Relaxed surfaces of Cd4Sb4P3As (C2)

Miller indices refer to the conventional cell with roughly a = 8.2 Å, b = 8.2 Å, c = 21.0 Å, beta = 89.8°. A slab's termination, or an adsorbate's site, needn't be the most stable one. Unless it was free, the lattice is the bulk crystal's, which may come from another functional.

A (001) slab (2 As, 8 Cd, 6 P and 8 Sb atoms), relaxed in r2SCAN with the first 12 atoms held:
24
Lattice="5.8348 0 0 -0.0056 5.8348 0 0 0 33.5084" pbc="T T F"
Cd 0.808 3.585 12.397
P 4.842 1.718 12.77
Sb 2.99 2.738 14.105
Sb 0.07 5.698 14.159
As 4.036 4.639 15.614
Cd 2.175 0.728 15.916
Cd 5.247 3.577 17.713
P 1.258 1.782 18.06
Sb 0.216 5.781 19.407
Sb 3.134 2.813 19.455
P 4.179 0.98 20.802
Cd 2.313 5.007 21.169
As 4.6 4.098 7.277
Cd 0.576 2.277 7.734
Sb 2.975 2.894 8.989
Sb 5.754 5.694 8.962
P 1.841 4.688 10.326
Cd 3.689 0.65 10.741
Cd 5.215 2.149 22.838
P 1.182 3.993 23.236
Sb 0.206 0.089 24.617
Sb 2.964 2.84 24.579
Cd 3.582 5.266 25.807
P 1.814 1.198 26.161

A (001) slab (2 As, 8 Cd, 6 P and 8 Sb atoms), relaxed in r2SCAN:
24
Lattice="5.8348 0 0 -0.0056 5.8348 0 0 0 33.6176" pbc="T T F"
P 4.653 1.667 7.365
Cd 0.574 3.45 7.725
Sb 0.001 0.052 8.943
Sb 3.025 2.755 8.899
As 4.016 4.716 10.393
Cd 2.159 0.79 10.732
Cd 5.218 3.671 12.5
P 1.224 1.868 12.854
Sb 0.186 0.035 14.204
Sb 3.104 2.902 14.241
P 4.146 1.074 15.596
Cd 2.283 5.094 15.959
Cd 5.156 2.223 17.658
P 1.134 4.083 18.022
Sb 0.099 0.122 19.414
Sb 2.964 3.043 19.376
P 1.931 1.161 20.764
Cd 3.73 5.157 21.117
Cd 0.852 2.096 22.885
As 4.776 3.956 23.225
Sb 2.817 2.964 24.718
Sb 0.111 5.772 24.675
Cd 3.514 0.513 25.893
P 1.727 4.591 26.253

A (11-3) slab (6 As, 24 Cd, 18 P and 24 Sb atoms), relaxed in r2SCAN with the first 26 atoms held:
72
Lattice="5.8348 0 0 -0.0808 27.3227 0 0 0 27.5655" pbc="T T F"
Sb 2.85 23.418 11.438
Sb 0.005 9.868 11.659
Cd 3.648 1.127 12.149
Cd 3.637 8.053 12.131
Cd 5.063 12.565 12.132
As 4.699 5.667 12.554
Sb 2.799 3.838 12.722
Sb 0.082 17.562 12.71
Cd 2.179 15.715 13.249
P 1.119 19.775 13.249
P 1.84 9.504 13.321
Sb -0.069 25.28 13.74
P 1.035 13.482 13.794
Sb 2.868 11.779 13.861
As 3.897 23.485 13.864
P 4.778 0.214 14.267
P 4.04 17.159 14.398
Cd 5.108 21.194 14.401
Sb 5.756 5.755 14.922
Sb 2.995 19.369 14.935
P 1.778 4.005 14.998
Cd 0.785 8.451 15.4
Cd 0.744 1.7 15.457
Cd 2.03 24.491 15.532
Sb 2.845 27.17 15.907
Sb -0.001 13.62 16.127
Sb 0.38 5.903 6.806
As 4.715 1.909 7.933
Sb 2.548 0.371 8.015
Cd 5.264 8.199 7.971
Sb 5.785 13.84 8.045
Cd 4.06 4.497 8.054
P 1.223 15.931 8.58
Cd 3.788 25.408 8.674
P 1.885 5.691 8.855
Cd 1.937 12.157 9.124
Sb 0.028 21.393 9.13
P 1.062 9.718 9.324
Sb 2.849 7.974 9.428
Cd 5.22 17.148 9.794
P 4.053 13.394 9.947
As 4.342 19.638 10.014
P 4.909 23.631 9.996
P 1.766 0.34 10.44
Sb 5.646 2.015 10.354
Sb 2.942 15.59 10.444
Cd 0.783 4.663 10.917
Cd 0.744 25.383 11.038
Cd 2.201 20.69 11.125
Cd 5.246 16.36 16.497
Cd 3.631 4.923 16.631
Cd 3.706 11.691 16.555
As 4.702 9.34 17.14
Sb 0.014 21.327 17.198
Sb 2.699 7.589 17.266
P 2.028 13.408 17.604
P 1.454 17.309 17.64
P 1.112 23.529 17.698
Cd 2.274 19.721 17.835
Sb 5.795 1.763 18.174
As 3.893 27.245 18.358
Sb 2.97 15.659 18.451
Cd 4.838 24.73 18.539
P 4.798 4.033 18.738
Cd 0.994 11.57 18.926
P 4.105 20.977 19.038
Cd 1.14 5.237 19.549
P 1.794 7.729 19.578
Sb 5.596 9.244 19.635
Sb 2.835 23.06 19.599
Cd 2.316 1.577 19.699
Sb 3.32 3.869 20.811

A (113) slab (6 As, 24 Cd, 18 P and 24 Sb atoms), relaxed in r2SCAN with the first 26 atoms held:
72
Lattice="5.8348 0 0 -0.0474 27.2405 0 0 0 27.6467" pbc="T T F"
Sb 5.782 14.079 11.492
Sb 2.868 0.367 11.672
Cd 5.063 2.208 12.14
Cd 5.119 8.97 12.07
Cd 3.584 24.916 12.181
P 4.046 4.524 12.58
Sb 2.74 19.855 12.618
Sb 0.087 6.258 12.678
Cd 0.732 21.769 13.15
P 1.719 17.644 13.185
P 1.035 0.734 13.336
Sb 2.861 12.279 13.735
P 4.714 13.958 13.807
P 1.787 24.002 13.819
Sb 5.786 25.702 13.884
As 3.908 9.903 14.23
Cd 3.584 16.204 14.331
As 4.641 20.343 14.389
Sb 3.001 4.386 14.85
Sb 5.698 18.028 14.894
P 1.124 6.117 14.951
Cd 2.179 1.665 15.438
Cd 2.041 8.439 15.514
Cd 0.679 13.049 15.48
Sb 5.777 10.343 15.974
Sb 2.815 23.872 16.154
Sb 2.521 4.293 6.791
Sb 2.847 23.555 7.892
Cd 3.479 2.007 7.958
Cd 4.674 5.691 8.046
P 4.057 8.195 8.015
Sb 0.289 9.67 7.991
P 1.619 21.468 8.514
Cd 4.881 12.021 8.618
P 1.03 4.501 8.854
Cd 0.97 25.324 8.987
Sb 2.756 16.25 9.116
P 1.85 0.508 9.326
Sb 0.044 2.229 9.431
Cd 3.487 20.264 9.709
As 3.675 13.86 9.942
As 4.597 24.125 9.878
P 4.263 17.849 10.034
Sb 3.104 8.096 10.316
P 1.147 9.766 10.394
Sb 5.749 21.841 10.379
Cd 2.186 5.422 10.946
Cd 1.986 12.059 11.071
Cd 0.499 16.832 11.093
Cd 5.113 5.209 16.57
Cd 3.403 21.134 16.574
Cd 4.925 25.83 16.57
P 4.045 0.88 17.145
Sb 2.815 16.107 17.14
Sb 0.175 2.539 17.222
P 1.73 13.899 17.642
P 0.767 24.084 17.614
P 1.385 20.18 17.715
Cd 0.591 17.75 17.767
Sb 2.906 8.461 18.188
P 4.692 10.203 18.295
Cd 3.847 12.664 18.474
Sb 5.681 21.83 18.486
As 3.921 6.09 18.778
Cd 1.885 25.883 18.909
As 4.557 16.499 19.106
P 1.081 2.401 19.536
Sb 3.185 0.976 19.552
Sb 0.04 14.288 19.57
Cd 1.639 4.908 19.654
Cd 0.496 8.697 19.656
Sb 5.451 6.425 20.918

A (11-4) slab (6 As, 24 Cd, 18 P and 24 Sb atoms), relaxed in r2SCAN with the first 24 atoms held:
72
Lattice="5.8348 0 0 -0.0864 31.3942 0 0 0 24.2029" pbc="T T F"
Sb 5.762 1.745 11.14
Sb -0.069 25.253 11.079
Cd 0.79 4.482 11.229
Sb 0.005 9.702 11.213
Sb 0.082 17.467 11.158
Cd 5.063 12.439 11.297
P 4.697 27.562 11.28
P 1.119 19.734 11.378
P 1.783 0.024 11.464
As 3.897 23.494 11.458
Cd 3.637 7.973 11.939
Cd 2.179 15.716 11.955
Cd 0.663 29.202 12.247
Cd 5.108 21.303 12.316
As 4.699 5.671 12.698
P 1.035 13.583 12.812
Cd 3.648 1.119 12.943
P 1.84 9.578 12.91
P 4.04 17.308 12.887
Cd 2.03 24.727 12.966
Sb 2.845 27.432 12.955
Sb 2.799 3.884 13.124
Sb 2.868 11.907 13.122
Sb 2.995 19.573 13.104
Sb 0.448 5.148 6.909
Sb 5.444 28.384 6.945
Sb 5.776 13.151 7.08
Sb 0.018 20.923 7.184
P 1.208 15.3 7.337
P 4.73 23.156 7.353
Cd 5.28 7.569 7.786
Cd 0.327 30.906 7.849
As 4.277 19.172 7.925
P 1.319 27.12 8.093
Cd 4.099 4.095 8.329
Cd 0.643 24.722 8.304
Cd 1.936 11.653 8.373
Cd 5.24 16.753 8.351
As 4.662 1.446 8.783
P 1.073 9.25 8.922
P 1.88 5.205 9.033
P 4.05 12.969 9.025
Sb 2.893 23.075 9.027
Cd 3.434 28.128 9.101
Sb 2.963 15.231 9.188
Cd 2.321 20.315 9.212
Sb 2.863 7.543 9.267
Sb 2.772 30.967 9.254
Sb 5.741 29.633 14.935
Sb 5.808 6.066 15.014
Cd 5.356 16.784 14.994
Cd 0.706 8.867 15.111
Sb 0.032 14.005 15.139
Sb 0.032 21.791 15.078
P 4.819 0.567 15.157
P 1.106 24.06 15.237
P 1.737 4.275 15.366
As 3.915 27.838 15.368
Cd 1.2 1.734 15.862
Cd 3.588 12.394 15.884
Cd 2.294 20.227 15.922
Cd 4.832 25.349 15.908
As 4.34 9.926 16.147
P 1.426 17.853 16.233
Cd 3.322 6.057 16.373
Cd 2.268 29.661 16.469
P 1.848 13.959 16.842
P 4.093 21.715 16.913
Sb 2.959 16.204 16.971
Sb 2.824 23.862 17.186
Sb 3.397 0.682 17.287
Sb 2.591 8.56 17.336
